Relaxed structures: PdAuIn2

In PdAuIn2, a fraction x of the Au atoms was replaced by Cu. Every composition used one cell of 12 atoms with 3 of these sites, and the atoms and the lattice relaxed.

PdAuIn2 (P-3m1), relaxed in r2SCAN+D3(BJ)+SOC (our DFT code):
{"group": "P-3m1", "cell": {"a": 4.188, "c": 5.469}, "sites": [["Au", "1b", 0, 0, 0.5], ["In", "2d", "1/3", "2/3", 0.7629], ["Pd", "1a", 0, 0, 0]]}

PdAuIn2 (P-3m1), relaxed in HSE06 (our DFT code):
{"group": "P-3m1", "cell": {"a": 4.23, "c": 5.513}, "sites": [["Au", "1b", 0, 0, 0.5], ["In", "2d", "1/3", "2/3", 0.7654], ["Pd", "1a", 0, 0, 0]]}

Pd3CuAu2In6 (R-3), relaxed in PBEsol (our DFT code):
{"group": "R-3", "cell": {"a": 7.251, "c": 16.078}, "sites": [["Au", "6c", 0, 0, 0.1678], ["Cu", "3b", 0, 0, 0.5], ["In", "18f", 0.0002, 0.6718, 0.4138], ["Pd", "3a", 0, 0, 0], ["Pd", "6c", 0, 0, 0.3372]]}

Pd3CuAu2In6 (R-3), relaxed in LDA (Quantum ESPRESSO):
{"group": "R-3", "cell": {"a": 7.148, "c": 15.95}, "sites": [["Au", "6c", 0, 0, 0.1678], ["Cu", "3b", 0, 0, 0.5], ["In", "18f", 0.0002, 0.672, 0.4141], ["Pd", "3a", 0, 0, 0], ["Pd", "6c", 0, 0, 0.3372]]}

Pd3CuAu2In6 (R-3), relaxed in TM (VASP):
{"group": "R-3", "cell": {"a": 7.236, "c": 16.145}, "sites": [["Au", "6c", 0, 0, 0.1676], ["Cu", "3b", 0, 0, 0.5], ["In", "18f", 0, 0.6725, 0.4142], ["Pd", "3a", 0, 0, 0], ["Pd", "6c", 0, 0, 0.3366]]}

Pd3CuAu2In6 (R-3), relaxed in r2SCAN+D3(BJ)+SOC (our DFT code):
{"group": "R-3", "cell": {"a": 7.232, "c": 16.141}, "sites": [["Au", "6c", 0, 0, 0.1677], ["Cu", "3b", 0, 0, 0.5], ["In", "18f", 0.0003, 0.6717, 0.4144], ["Pd", "3a", 0, 0, 0], ["Pd", "6c", 0, 0, 0.3373]]}

Pd3CuAu2In6 (R-3), relaxed in HSE06 (our DFT code):
{"group": "R-3", "cell": {"a": 7.309, "c": 16.301}, "sites": [["Au", "6c", 0, 0, 0.1676], ["Cu", "3b", 0, 0, 0.5], ["In", "18f", 0.0006, 0.6706, 0.413], ["Pd", "3a", 0, 0, 0], ["Pd", "6c", 0, 0, 0.3373]]}

Pd3Cu2AuIn6 (R-3), relaxed in PBEsol (our DFT code):
{"group": "R-3", "cell": {"a": 7.221, "c": 15.77}, "sites": [["Au", "3b", 0, 0, 0.5], ["Cu", "6c", 0, 0, 0.1656], ["In", "18f", 0.0008, 0.3404, 0.5836], ["Pd", "3a", 0, 0, 0], ["Pd", "6c", 0, 0, 0.3292]]}

Pd3Cu2AuIn6 (R-3), relaxed in HSE06 (our DFT code):
{"group": "R-3", "cell": {"a": 7.297, "c": 15.988}, "sites": [["Au", "3b", 0, 0, 0.5], ["Cu", "6c", 0, 0, 0.1657], ["In", "18f", 0.0011, 0.3386, 0.5849], ["Pd", "3a", 0, 0, 0], ["Pd", "6c", 0, 0, 0.3291]]}

Pd3Cu2AuIn6 (R-3), relaxed in LDA (SIESTA):
{"group": "R-3", "cell": {"a": 7.199, "c": 15.554}, "sites": [["Au", "3b", 0, 0, 0.5], ["Cu", "6c", 0, 0, 0.1654], ["In", "18f", 0.0006, 0.3407, 0.584], ["Pd", "3a", 0, 0, 0], ["Pd", "6c", 0, 0, 0.3288]]}

PdCuIn2 (P-3m1), relaxed in r2SCAN (our DFT code):
{"group": "P-3m1", "cell": {"a": 4.165, "c": 5.196}, "sites": [["Cu", "1b", 0, 0, 0.5], ["In", "2d", "1/3", "2/3", 0.7427], ["Pd", "1a", 0, 0, 0]]}

PdCuIn2 (P-3m1), relaxed in PBEsol (our DFT code):
{"group": "P-3m1", "cell": {"a": 4.139, "c": 5.159}, "sites": [["Cu", "1b", 0, 0, 0.5], ["In", "2d", "1/3", "2/3", 0.7429], ["Pd", "1a", 0, 0, 0]]}

PdCuIn2 (P-3m1), relaxed in r2SCAN+D3(BJ)+SOC (our DFT code):
{"group": "P-3m1", "cell": {"a": 4.128, "c": 5.183}, "sites": [["Cu", "1b", 0, 0, 0.5], ["In", "2d", "1/3", "2/3", 0.7415], ["Pd", "1a", 0, 0, 0]]}

PdCuIn2 (P-3m1), relaxed in HSE06 (our DFT code):
{"group": "P-3m1", "cell": {"a": 4.184, "c": 5.241}, "sites": [["Cu", "1b", 0, 0, 0.5], ["In", "2d", "1/3", "2/3", 0.747], ["Pd", "1a", 0, 0, 0]]}

PdCuIn2 (P-3m1), relaxed in LDA (SIESTA):
{"group": "P-3m1", "cell": {"a": 4.127, "c": 5.079}, "sites": [["Cu", "1b", 0, 0, 0.5], ["In", "2d", "1/3", "2/3", 0.7431], ["Pd", "1a", 0, 0, 0]]}
